Relaxed structures from a DFT study of the Si vacancy at the Si core of the Lomer edge dislocation in SiC (F-43m)

They can include metastable forms and reference structures, such as a clean host or a free molecule. Learned potentials proposed many of the starting structures, and made any amorphous part.

The defect in the perfect supercell (C288Si287, charge +2), relaxed in r2SCAN:
575
Lattice="16.0065 -15.0911 0 16.0065 15.0911 0 0 0 12.3218" pbc="T T T"
C 16.008 -13.203 0.001
Si 17.787 -12.576 0.001
C 12.45 -10.689 0
C 17.785 -10.689 0
Si 14.229 -10.06 0.001
Si 19.564 -10.062 0
C 8.893 -8.174 0
C 14.228 -8.174 0
C 19.563 -8.175 0
Si 10.671 -7.546 0
Si 16.007 -7.545 0
Si 21.341 -7.547 0.001
C 10.671 -5.66 0
C 16.005 -5.659 -0.001
C 21.331 -5.66 0.002
Si 7.115 -5.031 0
Si 12.449 -5.031 0
Si 17.782 -5.029 0
Si 23.118 -5.015 0.018
C 7.115 -3.145 0
C 12.45 -3.145 -0.001
C 17.784 -3.144 -0.001
C 23.114 -3.138 0.005
C 28.466 -3.139 0.004
Si 3.561 -2.515 0
Si 8.893 -2.517 0
Si 14.227 -2.516 -0.001
Si 19.56 -2.513 0
Si 24.883 -2.513 0.025
C 3.559 -0.629 0
C 8.893 -0.63 0
C 14.228 -0.63 0
C 19.562 -0.628 0
C 24.895 -0.614 0.006
C 30.239 -0.626 0.001
Si 0.006 0.003 0.001
Si 5.337 -0.002 0
Si 10.671 -0.004 0
Si 16.005 0 -0.001
Si 21.338 0.002 0
Si 26.678 0.002 0.003
C 5.336 1.885 0
C 10.671 1.884 0
C 16.006 1.887 0
C 21.341 1.888 0
C 26.678 1.889 0.001
Si 7.114 2.51 0
Si 12.45 2.51 0
Si 17.784 2.516 0
Si 23.118 2.517 0.001
Si 28.458 2.517 0.001
C 7.114 4.398 0
C 12.451 4.397 0
C 17.784 4.402 0
C 23.12 4.403 0
Si 8.892 5.019 0
Si 14.229 5.028 0
Si 19.563 5.031 0
Si 24.898 5.031 0.001
C 8.893 6.911 0
C 14.229 6.917 0
C 19.564 6.917 0
Si 16.009 7.546 0
Si 21.342 7.546 0
C 16.012 9.433 0.001
C 21.343 9.432 0
Si 17.791 10.062 0
C 17.788 11.948 0.001
Si 14.24 12.582 0.002
C 10.776 9.366 0.167
Si 15.119 -12.575 1.541
C 15.118 -10.689 1.54
C 20.454 -10.69 1.54
Si 11.561 -10.06 1.541
Si 16.896 -10.061 1.541
C 11.56 -8.174 1.54
C 16.895 -8.174 1.54
C 22.232 -8.174 1.539
Si 8.003 -7.546 1.54
Si 13.339 -7.545 1.54
Si 18.673 -7.546 1.541
C 8.004 -5.66 1.54
C 13.338 -5.659 1.54
C 18.671 -5.659 1.54
C 24.007 -5.657 1.543
Si 9.782 -5.031 1.54
Si 15.116 -5.03 1.54
Si 20.445 -5.027 1.546
Si 25.771 -5.014 1.547
C 4.448 -3.144 1.541
C 9.782 -3.145 1.54
C 15.116 -3.144 1.54
C 20.449 -3.142 1.542
C 25.786 -3.138 1.548
Si 6.227 -2.516 1.54
Si 11.56 -2.517 1.54
Si 16.893 -2.514 1.539
Si 22.222 -2.509 1.546
Si 27.569 -2.512 1.542
C 0.892 -0.628 1.541
C 6.226 -0.63 1.54
C 11.56 -0.63 1.54
C 16.894 -0.628 1.54
C 22.227 -0.625 1.542
C 27.567 -0.628 1.541
Si 2.671 0.001 1.541
Si 8.004 -0.003 1.54
Si 13.339 -0.002 1.54
Si 18.672 0.002 1.54
Si 24.002 0.007 1.549
Si 29.348 0.002 1.542
C 2.669 1.887 1.54
C 8.004 1.884 1.54
C 13.339 1.885 1.54
C 18.673 1.887 1.54
C 24.008 1.891 1.542
C 29.346 1.887 1.541
Si 4.447 2.514 1.54
Si 9.782 2.509 1.54
Si 15.117 2.514 1.54
Si 20.451 2.517 1.54
Si 25.788 2.517 1.542
C 9.782 4.398 1.54
C 15.117 4.402 1.54
C 20.452 4.402 1.54
C 25.788 4.403 1.541
Si 6.225 5.028 1.54
Si 11.561 5.019 1.54
Si 16.896 5.03 1.54
Si 22.23 5.032 1.54
C 11.565 6.909 1.546
C 16.896 6.917 1.54
C 22.231 6.917 1.54
Si 8.002 7.545 1.539
Si 13.342 7.544 1.539
Si 18.676 7.546 1.54
C 13.352 9.431 1.548
C 18.676 9.432 1.541
Si 15.131 10.065 1.541
Si 20.455 10.061 1.54
C 15.122 11.949 1.542
Si 16.902 12.579 1.541
C 16.007 -13.204 3.081
Si 17.786 -12.576 3.081
C 12.449 -10.689 3.081
C 17.785 -10.69 3.08
Si 14.229 -10.06 3.081
Si 19.564 -10.062 3.08
C 8.893 -8.174 3.081
C 14.228 -8.175 3.08
C 19.564 -8.174 3.08
Si 10.671 -7.545 3.08
Si 16.006 -7.546 3.08
Si 21.34 -7.546 3.08
C 10.671 -5.66 3.08
C 16.005 -5.659 3.08
C 21.339 -5.658 3.08
Si 7.115 -5.031 3.08
Si 12.449 -5.031 3.08
Si 17.781 -5.029 3.081
Si 23.113 -5.027 3.084
C 7.115 -3.145 3.08
C 12.449 -3.145 3.08
C 17.782 -3.143 3.08
C 23.117 -3.141 3.082
C 28.457 -3.143 3.081
Si 3.56 -2.514 3.081
Si 8.893 -2.517 3.08
Si 14.227 -2.516 3.08
Si 19.558 -2.512 3.081
Si 24.893 -2.509 3.087
C 3.559 -0.629 3.081
C 8.893 -0.63 3.08
C 14.227 -0.629 3.08
C 19.561 -0.627 3.081
C 24.897 -0.625 3.083
C 30.236 -0.628 3.081
Si 0.003 0.001 3.081
Si 5.337 -0.001 3.081
Si 10.671 -0.003 3.08
Si 16.005 0 3.08
Si 21.337 0.004 3.082
Si 26.677 0.002 3.082
C 5.336 1.886 3.08
C 10.671 1.885 3.08
C 16.006 1.887 3.08
C 21.34 1.889 3.081
C 26.677 1.887 3.081
Si 7.114 2.513 3.08
Si 12.45 2.51 3.08
Si 17.784 2.516 3.08
Si 23.117 2.519 3.083
Si 28.457 2.516 3.081
C 7.114 4.401 3.08
C 12.451 4.399 3.082
C 17.784 4.402 3.08
C 23.12 4.403 3.081
Si 8.892 5.027 3.08
Si 14.229 5.028 3.08
Si 19.563 5.031 3.08
Si 24.899 5.031 3.081
C 8.893 6.917 3.079
C 14.229 6.916 3.081
C 19.564 6.917 3.081
Si 10.67 7.544 3.08
Si 16.009 7.546 3.081
Si 21.342 7.546 3.08
C 10.674 9.431 3.088
C 16.01 9.432 3.083
C 21.343 9.432 3.081
Si 12.452 10.064 3.08
Si 17.791 10.063 3.081
C 17.788 11.948 3.081
Si 14.231 12.578 3.081
Si 15.118 -12.575 4.621
C 15.117 -10.69 4.621
C 20.453 -10.69 4.62
Si 11.561 -10.06 4.621
Si 16.896 -10.061 4.62
C 11.56 -8.174 4.621
C 16.896 -8.175 4.62
C 22.231 -8.174 4.62
Si 8.004 -7.545 4.621
Si 13.339 -7.546 4.62
Si 18.673 -7.546 4.62
C 8.004 -5.66 4.621
C 13.338 -5.66 4.62
C 18.672 -5.659 4.62
C 24.007 -5.658 4.619
Si 9.782 -5.031 4.62
Si 15.115 -5.03 4.62
Si 20.447 -5.029 4.619
Si 25.78 -5.025 4.62
C 4.448 -3.144 4.621
C 9.782 -3.145 4.62
C 15.116 -3.144 4.62
C 20.449 -3.143 4.62
C 25.787 -3.141 4.622
Si 6.227 -2.516 4.621
Si 11.56 -2.517 4.62
Si 16.892 -2.514 4.62
Si 22.225 -2.511 4.62
Si 27.567 -2.513 4.622
C 0.891 -0.628 4.621
C 6.226 -0.629 4.621
C 11.56 -0.63 4.62
C 16.894 -0.628 4.62
C 22.228 -0.626 4.621
C 27.567 -0.628 4.622
Si 2.67 0 4.621
Si 8.004 -0.002 4.62
Si 13.338 -0.003 4.62
Si 18.671 0.002 4.62
Si 24.006 0.004 4.621
Si 29.347 0.001 4.621
C 2.669 1.886 4.621
C 8.004 1.885 4.62
C 13.339 1.885 4.62
C 18.673 1.888 4.621
C 24.008 1.889 4.622
C 29.346 1.887 4.621
Si 4.447 2.514 4.62
Si 9.781 2.512 4.62
Si 15.117 2.514 4.62
Si 20.45 2.518 4.621
Si 25.788 2.517 4.621
C 9.782 4.401 4.62
C 15.117 4.401 4.621
C 20.452 4.403 4.621
C 25.788 4.402 4.621
Si 6.224 5.029 4.62
Si 11.559 5.026 4.62
Si 16.896 5.03 4.621
Si 22.23 5.032 4.621
C 11.561 6.916 4.62
C 16.896 6.917 4.621
C 22.231 6.917 4.621
Si 8.001 7.545 4.619
Si 13.339 7.545 4.621
Si 18.676 7.546 4.621
C 13.34 9.432 4.621
C 18.676 9.432 4.621
Si 15.121 10.063 4.621
Si 20.456 10.062 4.621
C 15.118 11.948 4.621
Si 16.899 12.578 4.621
C 16.007 -13.205 6.161
Si 17.786 -12.576 6.161
C 12.45 -10.689 6.161
C 17.785 -10.69 6.161
Si 14.229 -10.06 6.161
Si 19.563 -10.062 6.16
C 8.893 -8.174 6.161
C 14.228 -8.175 6.161
C 19.563 -8.175 6.16
Si 10.671 -7.545 6.161
Si 16.006 -7.546 6.16
Si 21.34 -7.546 6.159
C 10.671 -5.66 6.161
C 16.005 -5.66 6.16
C 21.338 -5.659 6.158
Si 7.115 -5.031 6.161
Si 12.449 -5.031 6.16
Si 17.781 -5.029 6.158
Si 23.113 -5.027 6.153
C 7.115 -3.145 6.161
C 12.449 -3.145 6.16
C 17.782 -3.143 6.16
C 23.117 -3.142 6.159
C 28.456 -3.144 6.163
Si 3.56 -2.514 6.161
Si 8.893 -2.517 6.16
Si 14.227 -2.516 6.16
Si 19.558 -2.512 6.158
Si 24.893 -2.51 6.157
C 3.558 -0.629 6.161
C 8.893 -0.63 6.16
C 14.227 -0.629 6.16
C 19.561 -0.627 6.16
C 24.897 -0.626 6.16
C 30.235 -0.628 6.162
Si 0.003 0.001 6.161
Si 5.337 -0.001 6.161
Si 10.671 -0.003 6.16
Si 16.005 0 6.16
Si 21.337 0.004 6.159
Si 26.677 0.002 6.161
C 5.336 1.886 6.161
C 10.671 1.884 6.16
C 16.006 1.887 6.161
C 21.34 1.889 6.161
C 26.677 1.887 6.162
Si 7.114 2.512 6.16
Si 12.45 2.509 6.16
Si 17.784 2.516 6.161
Si 23.117 2.518 6.16
Si 28.457 2.516 6.161
C 7.114 4.401 6.16
C 12.451 4.399 6.159
C 17.784 4.402 6.161
C 23.12 4.403 6.161
Si 8.892 5.027 6.16
Si 14.229 5.028 6.161
Si 19.563 5.031 6.161
Si 24.899 5.031 6.161
C 8.892 6.916 6.16
C 14.229 6.916 6.161
C 19.564 6.917 6.161
Si 10.669 7.542 6.161
Si 16.009 7.546 6.161
Si 21.342 7.546 6.161
C 10.673 9.43 6.153
C 16.01 9.432 6.16
C 21.343 9.432 6.161
Si 12.451 10.063 6.161
Si 17.79 10.063 6.161
C 17.787 11.948 6.161
Si 14.231 12.578 6.161
Si 15.119 -12.575 7.701
C 15.118 -10.689 7.701
C 20.453 -10.69 7.701
Si 11.561 -10.06 7.701
Si 16.897 -10.061 7.7
C 11.56 -8.174 7.701
C 16.895 -8.175 7.7
C 22.231 -8.175 7.7
Si 8.003 -7.546 7.701
Si 13.339 -7.545 7.701
Si 18.673 -7.546 7.699
C 8.004 -5.66 7.701
C 13.338 -5.659 7.701
C 18.67 -5.66 7.699
C 24.004 -5.659 7.693
Si 9.782 -5.031 7.701
Si 15.116 -5.03 7.7
Si 20.444 -5.026 7.691
Si 25.767 -5.019 7.694
C 4.448 -3.144 7.701
C 9.782 -3.145 7.701
C 15.117 -3.144 7.7
C 20.448 -3.142 7.698
C 25.786 -3.141 7.698
Si 6.226 -2.516 7.701
Si 11.56 -2.517 7.701
Si 16.893 -2.514 7.7
Si 22.223 -2.509 7.694
Si 27.568 -2.514 7.702
C 0.892 -0.628 7.701
C 6.226 -0.63 7.701
C 11.56 -0.63 7.701
C 16.895 -0.628 7.701
C 22.228 -0.625 7.699
C 27.567 -0.629 7.702
Si 2.671 0 7.701
Si 8.004 -0.003 7.7
Si 13.338 -0.003 7.7
Si 18.672 0.002 7.701
Si 24.003 0.006 7.694
Si 29.348 0.001 7.701
C 2.669 1.886 7.701
C 8.003 1.884 7.7
C 13.339 1.885 7.701
C 18.673 1.887 7.701
C 24.009 1.89 7.701
C 29.346 1.887 7.702
Si 4.447 2.514 7.7
Si 9.781 2.509 7.7
Si 15.117 2.514 7.701
Si 20.451 2.517 7.701
Si 25.788 2.517 7.7
C 9.782 4.397 7.7
C 15.117 4.402 7.701
C 20.452 4.402 7.702
C 25.788 4.403 7.701
Si 6.224 5.027 7.7
Si 11.56 5.016 7.7
Si 16.896 5.03 7.701
Si 22.23 5.032 7.701
C 11.565 6.906 7.694
C 16.896 6.917 7.702
C 22.231 6.917 7.702
Si 8.001 7.543 7.698
Si 13.341 7.543 7.702
Si 18.676 7.546 7.701
C 13.348 9.431 7.696
C 18.676 9.432 7.701
Si 15.128 10.064 7.701
Si 20.455 10.061 7.701
C 15.121 11.949 7.701
Si 16.901 12.578 7.701
C 10.768 9.356 9.075
C 16.008 -13.204 9.242
Si 17.787 -12.576 9.241
C 12.45 -10.689 9.242
C 17.785 -10.69 9.241
Si 14.23 -10.06 9.241
Si 19.564 -10.063 9.24
C 8.893 -8.174 9.242
C 14.228 -8.174 9.241
C 19.562 -8.175 9.24
Si 10.671 -7.546 9.241
Si 16.007 -7.545 9.241
Si 21.341 -7.547 9.238
C 10.671 -5.66 9.241
C 16.005 -5.659 9.241
C 21.328 -5.66 9.235
Si 7.115 -5.031 9.241
Si 12.449 -5.031 9.241
Si 17.782 -5.029 9.24
Si 23.114 -5.016 9.215
C 7.115 -3.145 9.241
C 12.449 -3.145 9.241
C 17.784 -3.143 9.241
C 23.113 -3.139 9.236
C 28.462 -3.142 9.242
Si 3.56 -2.515 9.241
Si 8.893 -2.517 9.241
Si 14.227 -2.516 9.241
Si 19.56 -2.513 9.24
Si 24.883 -2.518 9.222
C 3.558 -0.629 9.241
C 8.893 -0.63 9.241
C 14.228 -0.63 9.241
C 19.562 -0.628 9.241
C 24.896 -0.617 9.239
C 30.238 -0.627 9.242
Si 0.006 0.002 9.241
Si 5.337 -0.002 9.241
Si 10.671 -0.004 9.241
Si 16.005 0 9.241
Si 21.339 0.002 9.241
Si 26.679 0.001 9.241
C 5.336 1.885 9.241
C 10.671 1.884 9.241
C 16.006 1.887 9.241
C 21.341 1.888 9.242
C 26.678 1.888 9.242
Si 7.114 2.509 9.24
Si 12.45 2.509 9.241
Si 17.784 2.516 9.241
Si 23.118 2.517 9.241
Si 28.458 2.517 9.241
C 7.113 4.397 9.24
C 12.451 4.397 9.241
C 17.784 4.402 9.242
C 23.12 4.403 9.242
Si 8.891 5.017 9.24
Si 14.229 5.028 9.241
Si 19.563 5.031 9.241
Si 24.898 5.031 9.241
C 8.891 6.907 9.238
C 14.229 6.917 9.242
C 19.564 6.917 9.242
Si 16.009 7.546 9.241
Si 21.342 7.546 9.241
C 16.011 9.432 9.241
C 21.343 9.432 9.242
Si 17.791 10.062 9.241
C 17.788 11.948 9.242
Si 14.239 12.58 9.242
Si 10.666 7.516 9.251
Si 12.469 10.071 9.254
Si 15.122 -12.574 10.782
C 15.118 -10.688 10.782
C 20.451 -10.692 10.781
Si 11.561 -10.06 10.782
Si 16.898 -10.06 10.781
C 11.56 -8.174 10.782
C 16.896 -8.174 10.781
C 22.223 -8.182 10.78
Si 8.003 -7.546 10.782
Si 13.339 -7.545 10.781
Si 18.675 -7.545 10.781
C 8.004 -5.66 10.781
C 13.338 -5.659 10.781
C 18.672 -5.659 10.781
C 23.811 -5.726 10.774
Si 9.782 -5.032 10.781
Si 15.116 -5.03 10.781
Si 20.449 -5.028 10.78
C 4.448 -3.144 10.782
C 9.782 -3.145 10.781
C 15.117 -3.144 10.781
C 20.452 -3.143 10.781
C 25.785 -2.932 10.788
Si 6.226 -2.517 10.781
Si 11.56 -2.517 10.781
Si 16.894 -2.515 10.781
Si 22.227 -2.512 10.781
Si 27.592 -2.519 10.785
C 0.892 -0.628 10.782
C 6.226 -0.63 10.781
C 11.56 -0.63 10.781
C 16.895 -0.628 10.781
C 22.23 -0.628 10.782
C 27.572 -0.617 10.783
Si 2.671 0 10.782
Si 8.004 -0.004 10.781
Si 13.339 -0.003 10.781
Si 18.672 0.001 10.781
Si 24.006 0.003 10.783
Si 29.356 0.005 10.782
C 2.669 1.886 10.782
C 8.004 1.884 10.781
C 13.339 1.884 10.781
C 18.673 1.887 10.782
C 24.009 1.889 10.782
C 29.347 1.89 10.782
Si 4.447 2.511 10.781
Si 9.782 2.508 10.781
Si 15.117 2.514 10.781
Si 20.451 2.517 10.781
Si 25.788 2.516 10.782
C 9.782 4.397 10.781
C 15.117 4.401 10.782
C 20.452 4.402 10.782
C 25.788 4.402 10.782
Si 6.224 5.019 10.781
Si 11.562 5.018 10.782
Si 16.896 5.03 10.781
Si 22.23 5.031 10.782
C 11.564 6.907 10.781
C 16.896 6.917 10.782
C 22.231 6.917 10.782
Si 8.015 7.523 10.778
Si 13.342 7.543 10.782
Si 18.676 7.546 10.782
C 13.35 9.432 10.782
C 18.677 9.432 10.782
Si 15.13 10.063 10.781
Si 20.455 10.061 10.782
C 15.122 11.949 10.782
Si 16.903 12.578 10.782
Si 10.668 7.523 12.309
Si 12.475 10.075 12.313
